Relaxed structures: P63/m Ca5P3O12F(0001) on P63/mmc MoS2(0001)

1 cell of Ca5P3O12F(0001) on 9 of MoS2(0001), with [2-1-10] along [11-20]; the film is strained by +2.2% and +2.2% in the plane and −1.3% along its normal. The learned potential PET-MAD placed the film on the substrate, for up to three pairs of terminations. DFT then relaxed up to 6 Å on each side of the interface, with the rest of the substrate held and the rest of the film rigid, and the same atoms of each slab alone.

The interface (30 Ca, 6 F, 36 Mo, 72 O, 18 P and 72 S atoms), relaxed in r2SCAN+rVV10:
234
Lattice="9.5243 0 0 -4.7622 8.2483 0 0 0 57.6" pbc="T T F"
S 1.586 0.918 6.914
S 4.761 0.918 6.914
S 7.936 0.918 6.914
S -0.001 3.667 6.914
S 3.174 3.667 6.914
S 6.348 3.667 6.914
S -1.589 6.417 6.914
S 1.586 6.417 6.914
S 4.761 6.417 6.914
Mo -0.002 1.833 8.47
Mo 3.173 1.833 8.47
Mo 6.347 1.833 8.47
Mo -1.59 4.583 8.47
Mo 1.585 4.583 8.47
Mo 4.76 4.583 8.47
Mo -3.177 7.332 8.47
Mo -0.002 7.332 8.47
Mo 3.173 7.332 8.47
S 1.585 0.918 10.026
S 4.76 0.918 10.026
S 7.935 0.918 10.026
S -0.002 3.668 10.026
S 3.173 3.668 10.026
S 6.348 3.668 10.026
S -1.589 6.417 10.026
S 1.585 6.417 10.026
S 4.76 6.417 10.026
S 0 1.833 13.075
S 3.175 1.833 13.075
S 6.349 1.833 13.075
S -1.587 4.582 13.075
S 1.587 4.582 13.075
S 4.762 4.582 13.075
S -3.175 7.332 13.075
S 0 7.332 13.075
S 3.175 7.332 13.075
Mo 1.587 0.916 14.631
Mo 4.762 0.916 14.631
Mo 7.937 0.916 14.631
Mo 0 3.666 14.631
Mo 3.175 3.666 14.631
Mo 6.349 3.666 14.631
Mo -1.587 6.415 14.631
Mo 1.587 6.415 14.631
Mo 4.762 6.415 14.631
S 0 1.833 16.187
S 3.175 1.833 16.187
S 6.349 1.833 16.187
S -1.587 4.582 16.187
S 1.587 4.582 16.187
S 4.762 4.582 16.187
S -3.175 7.332 16.187
S 0 7.332 16.187
S 3.175 7.332 16.187
S 1.587 0.916 19.276
S 4.762 0.916 19.276
S 7.937 0.916 19.276
S 0 3.666 19.276
S 3.175 3.666 19.276
S 6.349 3.666 19.276
S -1.587 6.415 19.276
S 1.587 6.415 19.276
S 4.762 6.415 19.276
Mo 0 1.833 20.832
Mo 3.175 1.833 20.832
Mo 6.349 1.833 20.832
Mo -1.587 4.582 20.832
Mo 1.587 4.582 20.832
Mo 4.762 4.582 20.832
Mo -3.175 7.332 20.832
Mo 0 7.332 20.832
Mo 3.175 7.332 20.832
S 1.587 0.916 22.388
S 4.762 0.916 22.388
S 7.937 0.916 22.388
S 0 3.666 22.388
S 3.175 3.666 22.388
S 6.349 3.666 22.388
S -1.587 6.415 22.388
S 1.587 6.415 22.388
S 4.762 6.415 22.388
S 6.41 1.783 25.447
S -1.515 4.547 25.447
S 4.822 4.548 25.436
S 0.066 1.796 25.468
S 3.236 1.781 25.464
S 1.647 4.543 25.459
S -3.114 7.298 25.465
S 0.063 7.293 25.465
S 3.237 7.295 25.463
Mo 1.648 0.877 27.029
Mo 4.83 0.879 27.022
Mo 7.997 0.887 27.014
Mo 0.058 3.628 27.021
Mo 3.249 3.621 26.998
Mo 6.413 3.626 26.983
Mo -1.529 6.371 27.012
Mo 1.652 6.375 27.013
Mo 4.829 6.368 27.013
S 4.841 4.524 28.545
S 0.056 1.801 28.584
S 3.245 1.798 28.579
S 6.413 1.817 28.559
S -1.543 4.537 28.561
S 1.668 4.526 28.555
S -3.115 7.283 28.58
S 0.052 7.288 28.572
S 3.252 7.301 28.561
Ca 1.861 6.261 31.022
O 6.044 0.461 31.207
O -0.002 4.473 31.212
O 4.323 5.533 31.215
O 3.778 1.004 32.317
O 0.699 2.257 32.329
F 6.631 3.489 32.315
P 5.111 0.262 32.424
P 0.668 3.784 32.421
P 4.597 6.434 32.439
O -3.618 7.219 32.351
Ca 7.839 1.483 32.506
Ca 4.294 3.458 32.502
O 2.095 4.412 32.528
Ca -1.752 5.529 32.505
O 0.173 6.963 32.558
O 3.342 7.354 32.565
O 5.899 0.748 33.667
O -0.123 4.232 33.678
O 4.61 5.502 33.679
Ca 1.877 0.747 33.853
Ca 1.875 6.224 34.219
O 8.662 1.37 34.591
O 3.786 2.789 34.586
O -2.061 6.279 34.593
O 3.481 0.097 35.764
P 8.709 0.428 35.809
Ca 5.455 1.471 35.823
O 1.62 2.44 35.773
P 2.955 3.217 35.811
Ca -0.555 3.464 35.825
F 6.637 3.479 35.815
O 2.703 4.735 35.833
Ca 5.492 5.512 35.825
O 0.169 6.263 35.834
P -1.273 6.799 35.81
O 2.756 7.7 35.829
O -4.237 7.906 35.767
O 8.691 1.36 37.04
O 3.778 2.768 37.037
O -2.073 6.315 37.038
Ca 1.876 0.734 37.512
Ca 1.877 6.23 37.49
O 5.828 0.653 37.967
O -0.027 4.196 37.967
O 4.59 5.601 37.964
P 5.019 0.187 39.193
O 3.598 0.781 39.194
Ca 7.812 1.469 39.194
O 0.973 2.2 39.195
Ca 4.313 3.472 39.194
F 6.64 3.482 39.196
P 0.779 3.727 39.195
O 2.141 4.471 39.193
Ca -1.731 5.505 39.196
P 4.595 6.532 39.193
O 0.22 6.883 39.191
O 3.269 7.338 39.195
O -3.704 7.465 39.193
O 5.827 0.646 40.423
O -0.024 4.197 40.425
O 4.593 5.601 40.422
Ca 1.877 0.732 40.875
Ca 1.876 6.232 40.897
O 8.684 1.365 41.353
O 3.78 2.766 41.35
O -2.075 6.319 41.35
O 3.533 0.081 42.581
P 8.683 0.431 42.58
Ca 5.482 1.46 42.579
O 1.613 2.494 42.578
P 2.975 3.237 42.578
Ca -0.557 3.492 42.581
F 6.639 3.482 42.581
O 2.782 4.765 42.578
Ca 5.467 5.493 42.578
O 0.155 6.183 42.577
P -1.265 6.778 42.579
O 2.695 7.747 42.58
O -4.278 7.872 42.576
O 8.691 1.36 43.81
O 3.778 2.768 43.807
O -2.073 6.315 43.809
Ca 1.876 0.734 44.282
Ca 1.877 6.23 44.26
O 5.828 0.653 44.737
O -0.027 4.196 44.737
O 4.59 5.601 44.734
O 3.59 0.712 45.938
O 1.036 2.228 45.942
O -3.762 7.51 45.936
P 5.029 0.165 45.963
Ca 7.793 1.456 45.958
Ca 4.314 3.492 45.956
F 6.643 3.479 45.951
P 0.793 3.748 45.965
O 2.133 4.519 46.007
Ca -1.713 5.492 45.959
P 4.571 6.534 45.963
O 0.266 6.868 46.004
O 3.232 7.304 46.013
O 5.816 0.676 47.182
O -0.044 4.178 47.184
O 4.629 5.592 47.179
Ca 1.879 0.732 47.539
Ca 1.871 6.23 47.943
O 8.631 1.489 48.126
O 3.901 2.745 48.117
O -2.155 6.222 48.122
O 3.578 0.021 49.202
O 1.643 2.568 49.196
O -4.356 7.87 49.192
Ca 5.506 1.446 49.268
Ca -0.557 3.524 49.27
Ca 5.434 5.486 49.269
P 8.681 0.547 49.358
P 3.071 3.183 49.353
O 3.054 4.71 49.446
P -1.365 6.724 49.36
F 6.636 3.487 49.452
O -0.033 5.978 49.455
O 2.61 8.009 49.453
O -0.53 1.429 50.592
O 3.682 2.473 50.586
O -2.29 6.554 50.591
Ca 1.875 0.739 50.719

The strained slab of P63/m Ca5P3O12F(0001) alone (30 Ca, 6 F, 72 O and 18 P atoms), relaxed in r2SCAN+rVV10:
126
Lattice="9.5243 0 0 -4.7622 8.2483 0 0 0 33.6" pbc="T T F"
Ca 1.908 6.209 6.964
O 6.076 0.389 7.1
O 0.102 4.479 7.1
O 4.307 5.51 7.099
O 3.82 0.965 8.232
O 0.732 2.239 8.235
F 6.669 3.459 8.233
O -3.589 7.175 8.233
P 5.153 0.223 8.329
P 0.707 3.764 8.331
P 4.626 6.391 8.329
Ca 7.873 1.455 8.415
Ca 4.332 3.42 8.414
Ca -1.72 5.503 8.415
O 2.132 4.385 8.495
O 0.214 6.926 8.493
O 3.377 7.317 8.495
O 5.944 0.727 9.565
O -0.128 4.197 9.565
O 4.669 5.453 9.564
Ca 1.91 0.71 9.751
Ca 1.907 6.211 10.143
O 8.688 1.349 10.505
O 3.827 2.764 10.502
O -2.035 6.268 10.503
O 3.518 0.075 11.68
P 8.739 0.407 11.722
Ca 5.49 1.45 11.73
O 1.652 2.423 11.679
P 2.991 3.195 11.721
Ca -0.525 3.444 11.732
F 6.669 3.46 11.735
O 2.745 4.715 11.743
Ca 5.519 5.487 11.73
O 0.195 6.232 11.745
P -1.244 6.778 11.722
O 2.784 7.681 11.747
O -4.209 7.883 11.676
O 8.721 1.338 12.953
O 3.808 2.746 12.95
O -2.042 6.293 12.951
Ca 1.907 0.712 13.425
Ca 1.908 6.208 13.403
O 5.859 0.631 13.88
O 0.004 4.174 13.88
O 4.621 5.579 13.877
P 5.05 0.165 15.106
O 3.629 0.759 15.107
Ca 7.843 1.447 15.107
O 1.004 2.178 15.108
Ca 4.343 3.45 15.107
F 6.671 3.46 15.109
P 0.809 3.706 15.108
O 2.172 4.449 15.106
Ca -1.7 5.483 15.108
P 4.626 6.51 15.106
O 0.251 6.862 15.104
O 3.3 7.317 15.107
O -3.673 7.443 15.105
O 5.858 0.624 16.336
O 0.007 4.175 16.338
O 4.624 5.579 16.335
Ca 1.908 0.71 16.788
Ca 1.907 6.21 16.809
O 8.715 1.343 17.266
O 3.811 2.744 17.263
O -2.044 6.297 17.263
O 3.563 0.059 18.493
P 8.714 0.41 18.493
Ca 5.513 1.438 18.492
O 1.644 2.472 18.49
P 3.006 3.215 18.491
Ca -0.526 3.47 18.494
F 6.67 3.46 18.494
O 2.813 4.743 18.491
Ca 5.498 5.471 18.491
O 0.185 6.161 18.49
P -1.235 6.756 18.492
O 2.726 7.726 18.493
O -4.247 7.85 18.489
O 8.721 1.338 19.723
O 3.808 2.746 19.72
O -2.042 6.293 19.721
Ca 1.907 0.712 20.195
Ca 1.908 6.208 20.173
O 5.859 0.631 20.65
O 0.004 4.174 20.65
O 4.621 5.579 20.647
O -3.731 7.488 21.849
P 5.059 0.143 21.876
O 3.621 0.69 21.851
Ca 7.824 1.435 21.871
O 1.067 2.206 21.855
Ca 4.345 3.47 21.868
F 6.674 3.458 21.864
P 0.824 3.726 21.878
O 2.163 4.497 21.92
Ca -1.682 5.471 21.872
P 4.602 6.512 21.876
O 0.297 6.846 21.917
O 3.263 7.283 21.925
O 5.847 0.655 23.095
O -0.013 4.156 23.097
O 4.66 5.57 23.092
Ca 1.91 0.71 23.452
Ca 1.902 6.209 23.856
O 8.662 1.467 24.039
O 3.931 2.723 24.03
O -2.124 6.2 24.034
O 1.674 2.546 25.109
O -4.326 7.848 25.105
O -1.153 8.247 25.114
Ca 5.537 1.424 25.18
Ca -0.526 3.502 25.183
Ca 5.465 5.464 25.181
P 8.712 0.525 25.271
P 3.102 3.161 25.266
P -1.334 6.702 25.273
F 6.667 3.465 25.365
O 3.084 4.689 25.359
O -0.003 5.956 25.368
O 2.641 7.987 25.366
O -0.499 1.407 26.505
O 3.713 2.451 26.499
O -2.259 6.532 26.503
Ca 1.905 0.717 26.632
